Relaxed structures: I4/mmm In(101) on Pm-3m LaCd(100)

5 cells of In(101) on 3 of LaCd(100), with [1-3-1] along [011]; the film is strained by −0.2% and −3.8% in the plane and +3.4% along its normal. The learned potential PET-MAD placed the film on the substrate, for up to three pairs of terminations. DFT then relaxed up to 6 Å on each side of the interface, with the rest of the substrate held and the rest of the film rigid, and the same atoms of each slab alone.

The interface (Cd9In25La9), relaxed in r2SCAN+rVV10:
43
Lattice="3.9053 3.9053 0 -7.8105 3.9053 0 0 0 38.4" pbc="T T F"
Cd -1.948 1.944 7.526
Cd -5.853 5.85 7.526
Cd -1.948 5.85 7.526
La -3.903 3.897 9.346
La 0.003 3.897 9.346
La -3.903 7.803 9.346
Cd -1.945 1.954 11.304
Cd -5.851 5.86 11.304
Cd -1.945 5.86 11.304
La -3.902 3.93 13.242
La 0.011 3.91 13.252
La -3.91 7.802 13.258
Cd 1.936 1.942 15.1
Cd -1.968 1.992 15.109
Cd -1.917 5.873 15.133
La 3.845 3.913 17.095
La -3.876 3.967 17.13
La 0.026 3.909 17.151
In 1.79 1.898 19.124
In -1.671 5.802 19.182
In -2.071 2.069 19.296
In -3.841 7.526 20.418
In -3.993 4.237 20.666
In 0.152 3.782 20.816
In -1.581 5.817 22.441
In -2.214 2.73 22.491
In -6.223 4.953 22.722
In 2.454 3.854 22.937
In -0.046 1.145 25.432
In -2.389 3.488 25.432
In 0.735 4.269 25.432
In -4.732 5.831 25.432
In -1.608 6.612 25.432
In -1.847 1.649 28.177
In 1.277 2.43 28.177
In -4.19 3.992 28.177
In -1.066 4.774 28.177
In -3.409 7.117 28.177
In -3.645 2.172 30.942
In -0.521 2.953 30.942
In 2.603 3.734 30.942
In -5.988 4.515 30.942
In -2.864 5.296 30.942

The strained slab of I4/mmm In(101) alone (In25), relaxed in r2SCAN+rVV10:
25
Lattice="3.9053 3.9053 0 -7.8105 3.9053 0 0 0 25.6" pbc="T T F"
In -1.934 1.757 7.316
In 1.19 2.537 7.315
In -4.274 4.101 7.31
In -1.151 4.881 7.309
In -3.494 7.226 7.302
In -3.737 2.319 10.04
In -0.612 3.101 10.04
In 2.514 3.878 10.039
In -6.081 4.66 10.038
In -2.957 5.443 10.036
In -0.065 1.284 12.794
In -5.532 2.846 12.794
In -2.408 3.627 12.794
In 0.716 4.408 12.794
In -4.751 5.97 12.794
In -1.867 1.788 15.539
In 1.258 2.569 15.539
In -4.21 4.131 15.539
In -1.085 4.912 15.539
In -3.429 7.256 15.539
In -3.664 2.311 18.304
In -0.54 3.092 18.304
In 2.584 3.873 18.304
In -6.008 4.654 18.304
In -2.883 5.435 18.304

The interface (Cd9In25La9), relaxed in r2SCAN+rVV10:
43
Lattice="3.9053 3.9053 0 -7.8105 3.9053 0 0 0 36" pbc="T T F"
La -3.904 3.9 6.504
La 0.001 3.9 6.504
La -3.904 7.806 6.504
Cd -1.951 1.95 8.255
Cd -5.856 5.855 8.255
Cd -1.951 5.855 8.255
La -0.001 0.002 10.274
La -3.906 3.907 10.274
La -0.001 3.907 10.274
Cd -1.933 1.949 12.144
Cd -1.981 5.841 12.144
Cd 1.972 1.988 12.15
La -3.935 3.85 14.095
La 0.038 0.064 14.164
La 0.023 3.913 14.18
Cd -1.947 1.983 16.137
Cd -2.124 5.747 16.075
Cd -5.683 5.932 16.143
In -4.047 3.641 17.528
In 0.051 0.256 17.649
In 0.089 3.832 17.8
In -2.246 5.771 19.056
In -5.448 5.705 19.245
In -2.068 2.116 19.305
In 0.027 0.31 20.902
In 0.908 3.644 21.067
In -4.804 3.42 21.348
In -1.923 4.204 21.545
In -1.609 2.639 24.078
In 1.516 3.42 24.078
In -7.076 4.201 24.078
In -3.952 4.982 24.078
In -0.828 5.763 24.078
In -1.067 0.8 26.823
In -3.41 3.143 26.823
In -0.286 3.924 26.823
In -5.753 5.487 26.823
In -2.629 6.268 26.823
In 0.259 2.104 29.588
In -5.208 3.666 29.588
In -2.084 4.447 29.588
In 1.04 5.228 29.588
In -4.427 6.79 29.588
